Relaxed structures: Pnma SrZnO2(100) on P63/mmc MoSe2(0001)

1 cell of SrZnO2(100) on 4 of MoSe2(0001), with [010] along [11-20]; the film is strained by +1.3% and −0.7% in the plane and +0.0% along its normal. The learned potential PET-MAD placed the film on the substrate, for up to three pairs of terminations. DFT then relaxed up to 6 Å on each side of the interface, with the rest of the substrate held and the rest of the film rigid, and the same atoms of each slab alone.

The interface (16 Mo, 28 O, 32 Se, 14 Sr and 14 Zn atoms), relaxed in r2SCAN+rVV10:
104
Lattice="3.31 0 0 0 11.466 0 0 0 60.48" pbc="T T F"
Se 1.66 0.955 7.263
Se 0.005 3.822 7.263
Se 1.66 6.688 7.263
Se 0.005 9.555 7.263
Mo 0.003 1.91 8.917
Mo 1.658 4.777 8.917
Mo 0.003 7.643 8.917
Mo 1.658 10.51 8.917
Se 1.657 0.954 10.566
Se 0.002 3.82 10.566
Se 1.657 6.687 10.566
Se 0.002 9.553 10.566
Se 0 1.911 13.851
Se 1.655 4.777 13.851
Se 0 7.644 13.851
Se 1.655 10.51 13.851
Mo 1.655 0.956 15.51
Mo 0 3.822 15.51
Mo 1.655 6.688 15.51
Mo 0 9.555 15.51
Se 0 1.911 17.169
Se 1.655 4.777 17.169
Se 0 7.644 17.169
Se 1.655 10.51 17.169
Se 1.655 0.956 20.414
Se 0 3.822 20.414
Se 1.655 6.688 20.414
Se 0 9.555 20.414
Mo 0 1.911 22.073
Mo 1.655 4.777 22.073
Mo 0 7.644 22.073
Mo 1.655 10.51 22.073
Se 1.655 0.956 23.732
Se 0 3.822 23.732
Se 1.655 6.688 23.732
Se 0 9.555 23.732
Se 0.008 1.889 26.986
Se 1.663 4.769 26.986
Se 0.008 7.63 26.999
Se 1.663 10.505 26.986
Mo 0.008 3.795 28.634
Mo 0.008 9.554 28.64
Mo 1.663 0.945 28.652
Mo 1.663 6.676 28.661
Se 0.008 1.897 30.316
Se 1.664 4.74 30.275
Se 0.009 7.653 30.305
Se 1.663 10.5 30.309
Zn 1.67 4.823 32.908
O 0.015 5.905 32.926
Sr 1.669 7.817 33.458
O 1.67 3.518 34.191
O 0.015 9.109 34.563
Zn 1.67 2.018 35.38
Sr 0.015 4.716 35.636
O 1.67 6.703 35.736
O 0.015 0.98 35.788
Zn 0.015 7.754 36.05
Sr 1.67 10.482 36.031
O 1.67 3.387 36.986
O 0.015 9.001 37.499
Sr 0.016 1.939 38.31
Zn 1.671 4.669 38.452
O 1.67 11.453 38.596
O 0.016 5.721 38.722
Zn 0.016 10.421 38.906
Sr 1.67 7.701 38.984
O 1.671 3.244 39.827
O 0.014 9.167 40.391
Sr 0.016 4.706 41.232
Zn 1.67 1.984 41.309
O 1.67 6.687 41.483
O 0.015 0.954 41.628
Zn 0.015 7.718 41.801
Sr 1.671 10.44 41.879
O 1.67 3.431 42.721
O 0.016 8.975 43.284
Sr 0.015 1.968 44.127
Zn 1.671 4.689 44.205
O 1.67 11.453 44.387
O 0.016 5.721 44.512
Zn 0.016 10.421 44.697
Sr 1.67 7.701 44.775
O 1.671 3.244 45.618
O 0.014 9.167 46.182
Sr 0.016 4.706 47.023
Zn 1.67 1.984 47.1
O 1.67 6.687 47.274
O 0.015 0.954 47.419
Zn 0.015 7.718 47.591
Sr 1.67 10.456 47.71
O 1.669 3.41 48.507
O 0.013 9.019 49.025
Sr 0.015 1.916 49.999
Zn 1.672 4.648 49.962
O 1.671 11.419 50.245
O 0.017 5.703 50.275
Sr 1.669 7.705 50.392
Zn 0.017 10.376 50.664
O 1.672 3.305 51.46
O 0.011 8.856 51.828
Sr 0.018 4.61 52.558
Zn 0.018 7.531 53.102
O 1.671 6.481 53.209

The strained slab of Pnma SrZnO2(100) alone (28 O, 14 Sr and 14 Zn atoms), relaxed in r2SCAN+rVV10:
56
Lattice="3.31 0 0 0 11.466 0 0 0 33.6" pbc="T T F"
O 0.018 5.955 6.597
Zn 1.674 4.903 6.71
Sr 1.674 7.831 7.25
O 1.672 3.591 7.992
O 0.018 9.136 8.338
Zn 1.673 2.064 9.156
Sr 0.018 4.739 9.448
O 1.673 6.733 9.504
O 0.018 1.016 9.566
Zn 0.018 7.788 9.834
Sr 1.673 10.519 9.818
O 1.673 3.408 10.785
O 0.017 9.026 11.287
Sr 0.018 1.963 12.102
Zn 1.673 4.69 12.251
O 1.673 0.011 12.39
O 0.018 5.745 12.516
Zn 0.018 10.445 12.7
Sr 1.673 7.724 12.778
O 1.673 3.268 13.622
O 0.017 9.19 14.185
Sr 0.018 4.729 15.027
Zn 1.672 2.008 15.103
O 1.673 6.711 15.277
O 0.017 0.977 15.422
Zn 0.018 7.742 15.595
Sr 1.673 10.463 15.674
O 1.672 3.454 16.515
O 0.019 8.998 17.079
Sr 0.018 1.992 17.922
Zn 1.673 4.713 17.999
O 1.673 0.011 18.181
O 0.018 5.745 18.307
Zn 0.018 10.445 18.491
Sr 1.673 7.724 18.569
O 1.673 3.268 19.413
O 0.017 9.19 19.976
Sr 0.018 4.729 20.817
Zn 1.672 2.008 20.894
O 1.673 6.711 21.068
O 0.017 0.977 21.213
Zn 0.018 7.742 21.386
Sr 1.672 10.479 21.504
O 1.671 3.434 22.301
O 0.015 9.043 22.82
Sr 0.017 1.94 23.793
Zn 1.675 4.671 23.756
O 1.673 11.443 24.04
O 0.019 5.727 24.069
Sr 1.671 7.729 24.186
Zn 0.019 10.4 24.458
O 1.674 3.329 25.254
O 0.014 8.88 25.623
Sr 0.021 4.634 26.352
Zn 0.02 7.554 26.896
O 1.674 6.504 27.004

The interface (16 Mo, 28 O, 32 Se, 14 Sr and 14 Zn atoms), relaxed in r2SCAN+rVV10:
104
Lattice="3.31 0 0 0 11.466 0 0 0 60.48" pbc="T T F"
Se 1.66 0.955 7.23
Se 0.005 3.822 7.23
Se 1.66 6.688 7.23
Se 0.005 9.555 7.23
Mo 0.003 1.91 8.884
Mo 1.658 4.777 8.884
Mo 0.003 7.643 8.884
Mo 1.658 10.51 8.884
Se 1.657 0.954 10.533
Se 0.002 3.82 10.533
Se 1.657 6.687 10.533
Se 0.002 9.553 10.533
Se 0 1.911 13.818
Se 1.655 4.777 13.818
Se 0 7.644 13.818
Se 1.655 10.51 13.818
Mo 1.655 0.956 15.478
Mo 0 3.822 15.478
Mo 1.655 6.688 15.478
Mo 0 9.555 15.478
Se 0 1.911 17.137
Se 1.655 4.777 17.137
Se 0 7.644 17.137
Se 1.655 10.51 17.137
Se 1.655 0.956 20.381
Se 0 3.822 20.381
Se 1.655 6.688 20.381
Se 0 9.555 20.381
Mo 0 1.911 22.04
Mo 1.655 4.777 22.04
Mo 0 7.644 22.04
Mo 1.655 10.51 22.04
Se 1.655 0.956 23.7
Se 0 3.822 23.7
Se 1.655 6.688 23.7
Se 0 9.555 23.7
Se 0.089 1.87 26.988
Se 1.743 4.721 26.989
Se 0.087 7.574 26.964
Se 1.743 10.474 26.955
Mo 1.745 0.912 28.642
Mo 1.743 6.635 28.637
Mo 0.089 9.489 28.595
Mo 0.089 3.776 28.652
Se 1.746 10.443 30.248
Se 0.091 1.86 30.307
Se 1.744 4.732 30.311
Se 0.089 7.598 30.286
O 1.868 0.339 33.002
Sr 0.204 9.858 33.175
Zn 0.215 1.356 33.337
O 1.861 8.476 34.165
O 0.215 2.455 34.788
Sr 0.214 6.979 35.602
Zn 1.866 9.689 35.728
O 0.212 10.734 35.808
Zn 0.216 4.011 35.947
O 1.87 5.127 35.927
Sr 1.87 1.321 36.211
O 1.87 8.3 37.078
O 0.216 2.756 37.58
Zn 1.871 6.994 38.514
Sr 0.215 9.757 38.488
O 1.871 0.268 38.675
O 0.216 6 38.801
Zn 0.216 1.3 38.986
Sr 1.87 4.021 39.063
O 1.871 8.477 39.907
O 0.215 2.555 40.471
Sr 0.216 7.016 41.312
Zn 1.87 9.737 41.388
O 1.871 5.034 41.562
O 0.215 10.768 41.707
Zn 0.215 4.003 41.88
Sr 1.871 1.282 41.959
O 1.87 8.291 42.801
O 0.217 2.747 43.364
Sr 0.215 9.753 44.207
Zn 1.871 7.032 44.284
O 1.871 0.268 44.466
O 0.216 6 44.592
Zn 0.216 1.3 44.776
Sr 1.87 4.021 44.854
O 1.871 8.477 45.697
O 0.215 2.555 46.261
Sr 0.216 7.016 47.102
Zn 1.87 9.737 47.179
O 1.871 5.034 47.353
O 0.215 10.768 47.498
Sr 1.87 1.267 47.695
Zn 0.215 4.003 47.671
O 1.869 8.267 48.579
O 0.213 2.713 49.101
Sr 0.213 9.681 49.965
Zn 1.872 7.009 50.23
O 0.216 5.884 50.254
O 1.872 0.296 50.381
Zn 0.218 1.332 50.457
Sr 1.869 4.045 50.613
O 1.866 8.569 51.378
O 0.217 2.524 52.033
Zn 1.878 9.655 52.84
Sr 1.875 1.096 52.989
O 0.219 10.676 53.228

The strained slab of Pnma SrZnO2(100) alone (28 O, 14 Sr and 14 Zn atoms), relaxed in r2SCAN+rVV10:
56
Lattice="3.31 0 0 0 11.466 0 0 0 33.6" pbc="T T F"
O 1.887 0.347 6.639
Sr 0.232 9.923 6.931
Zn 0.233 1.36 7.037
O 1.887 8.491 7.859
O 0.231 2.446 8.496
Sr 0.231 6.977 9.301
Zn 1.887 9.681 9.445
O 0.232 10.732 9.481
O 1.886 5.135 9.626
Zn 0.231 4.012 9.651
Sr 1.886 1.332 9.921
O 1.886 8.298 10.789
O 0.231 2.755 11.29
Zn 1.887 6.984 12.221
Sr 0.231 9.75 12.208
O 1.887 0.261 12.386
O 0.232 5.992 12.511
Zn 0.232 1.292 12.696
Sr 1.886 4.013 12.774
O 1.887 8.469 13.617
O 0.23 2.547 14.181
Sr 0.232 7.008 15.022
Zn 1.886 9.729 15.099
O 1.886 5.026 15.273
O 0.231 10.76 15.418
Zn 0.231 3.995 15.59
Sr 1.887 1.274 15.669
O 1.886 8.283 16.511
O 0.233 2.739 17.074
Sr 0.231 9.745 17.917
Zn 1.887 7.024 17.994
O 1.887 0.261 18.177
O 0.232 5.992 18.302
Zn 0.232 1.292 18.487
Sr 1.886 4.013 18.564
O 1.887 8.469 19.408
O 0.23 2.547 19.972
Sr 0.232 7.008 20.813
Zn 1.886 9.729 20.889
O 1.886 5.026 21.063
O 0.231 10.76 21.208
Sr 1.886 1.259 21.406
Zn 0.231 3.995 21.381
O 1.885 8.259 22.289
O 0.229 2.705 22.811
Sr 0.229 9.673 23.675
Zn 1.888 7.001 23.941
O 0.232 5.876 23.965
O 1.888 0.288 24.091
Zn 0.234 1.324 24.168
Sr 1.885 4.037 24.323
O 1.882 8.562 25.088
O 0.233 2.516 25.743
Zn 1.893 9.647 26.55
Sr 1.89 1.088 26.7
O 0.235 10.668 26.939
